Relaxed crystal structures

Zr3Pd4Si4 (Immm), relaxed in r2SCAN:
{"group": "Immm", "cell": {"a": 3.991, "b": 6.781, "c": 13.123}, "sites": [["Zr", "2a", 0, 0, 0], ["Zr", "4j", 0.5, 0, 0.3781], ["Pd", "8l", 0, 0.2967, 0.326], ["Si", "4h", 0, 0.1856, 0.5], ["Si", "4i", 0, 0, 0.2139]]}

Hf3Ni4Ge4 (Immm), relaxed in r2SCAN:
{"group": "Immm", "cell": {"a": 3.89, "b": 6.471, "c": 12.825}, "sites": [["Hf", "2a", 0, 0, 0], ["Hf", "4j", 0.5, 0, 0.3718], ["Ni", "8l", 0, 0.3001, 0.3228], ["Ge", "4h", 0, 0.2001, 0.5], ["Ge", "4i", 0, 0, 0.2132]]}

Zr3Ni4Si4 (Immm), relaxed in r2SCAN:
{"group": "Immm", "cell": {"a": 3.857, "b": 6.365, "c": 12.684}, "sites": [["Zr", "2a", 0, 0, 0], ["Zr", "4j", 0.5, 0, 0.3731], ["Ni", "8l", 0, 0.3013, 0.3233], ["Si", "4h", 0, 0.1939, 0.5], ["Si", "4i", 0, 0, 0.2139]]}

Zr3Ni4Ge4 (Immm), relaxed in r2SCAN:
{"group": "Immm", "cell": {"a": 3.919, "b": 6.5, "c": 12.927}, "sites": [["Zr", "2a", 0, 0, 0], ["Zr", "4j", 0.5, 0, 0.3719], ["Ni", "8l", 0, 0.3009, 0.3226], ["Ge", "4h", 0, 0.1993, 0.5], ["Ge", "4i", 0, 0, 0.2133]]}

Hf3Pd4Si4 (Immm), relaxed in r2SCAN:
{"group": "Immm", "cell": {"a": 3.964, "b": 6.755, "c": 13.03}, "sites": [["Hf", "2a", 0, 0, 0], ["Hf", "4j", 0.5, 0, 0.379], ["Pd", "8l", 0, 0.2961, 0.3263], ["Si", "4h", 0, 0.1863, 0.5], ["Si", "4i", 0, 0, 0.2142]]}

Zr3Pd4Ge4 (Immm), relaxed in PBEsol:
{"group": "Immm", "cell": {"a": 4.02, "b": 6.861, "c": 13.306}, "sites": [["Zr", "2a", 0, 0, 0], ["Zr", "4j", 0.5, 0, 0.3773], ["Pd", "8l", 0, 0.2963, 0.3247], ["Ge", "4h", 0, 0.1924, 0.5], ["Ge", "4i", 0, 0, 0.2134]]}

Hf3Ni4Si4 (Immm), relaxed in r2SCAN:
{"group": "Immm", "cell": {"a": 3.828, "b": 6.331, "c": 12.564}, "sites": [["Hf", "2a", 0, 0, 0], ["Hf", "4j", 0.5, 0, 0.3736], ["Ni", "8l", 0, 0.3009, 0.3237], ["Si", "4h", 0, 0.1945, 0.5], ["Si", "4i", 0, 0, 0.2142]]}

Hf3Pd4Ge4 (Immm), relaxed in r2SCAN:
{"group": "Immm", "cell": {"a": 4.024, "b": 6.883, "c": 13.321}, "sites": [["Hf", "2a", 0, 0, 0], ["Hf", "4j", 0.5, 0, 0.3773], ["Pd", "8l", 0, 0.2945, 0.3248], ["Ge", "4h", 0, 0.1931, 0.5], ["Ge", "4i", 0, 0, 0.2125]]}
